Relaxed crystal structures

Tl3ScF6 (Fm-3m), relaxed in r2SCAN:
{"group": "Fm-3m", "cell": {"a": 9.207}, "sites": [["Tl", "4a", 0, 0, 0], ["Tl", "8c", 0.25, 0.25, 0.25], ["Sc", "4b", 0.5, 0.5, 0.5], ["F", "24e", 0.282, 0, 0]]}

Cs3TlF6 (Fm-3m), relaxed in r2SCAN:
{"group": "Fm-3m", "cell": {"a": 9.878}, "sites": [["Cs", "4a", 0, 0, 0], ["Cs", "8c", 0.25, 0.25, 0.25], ["Tl", "4b", 0.5, 0.5, 0.5], ["F", "24e", 0.2808, 0, 0]]}

TlSbF6 (Fm-3m), relaxed in r2SCAN:
{"group": "Fm-3m", "cell": {"a": 9.353}, "sites": [["Sb", "4a", 0, 0, 0], ["Tl", "4b", 0.5, 0.5, 0.5], ["F", "24e", 0.2028, 0, 0]]}

Cs3TlF6 (R-3c), relaxed in r2SCAN:
{"group": "R-3c", "cell": {"a": 11.066, "c": 14.051}, "sites": [["Tl", "6b", 0, 0, 0], ["Cs", "18e", 0.3356, 0, 0.25], ["F", "36f", 0.1689, 0.0104, 0.0865]]}

Cs3TlF6 (R-3c), relaxed in PBEsol:
{"group": "R-3c", "cell": {"a": 11.019, "c": 13.897}, "sites": [["Tl", "6b", 0, 0, 0], ["Cs", "18e", 0.3364, 0, 0.25], ["F", "36f", 0.1717, 0.0137, 0.0872]]}

TlPaF6 (Fm-3m), relaxed in r2SCAN:
{"group": "Fm-3m", "cell": {"a": 9.783}, "sites": [["Pa", "4a", 0, 0, 0], ["Tl", "4b", 0.5, 0.5, 0.5], ["F", "24e", 0.215, 0, 0]]}

TlPaF6 (P63/mmc), relaxed in r2SCAN:
{"group": "P6_3/mmc", "cell": {"a": 6.784, "c": 11.675}, "sites": [["Pa", "2a", 0, 0, 0], ["Tl", "2c", "1/3", "2/3", 0.25], ["F", "12k", 0.1461, 0.2922, 0.1041]]}

Cs3ScF6 (R-3c), relaxed in r2SCAN:
{"group": "R-3c", "cell": {"a": 10.838, "c": 13.875}, "sites": [["Sc", "6b", 0, 0, 0], ["Cs", "18e", 0.3291, 0, 0.25], ["F", "36f", 0.1576, 0.006, 0.0824]]}
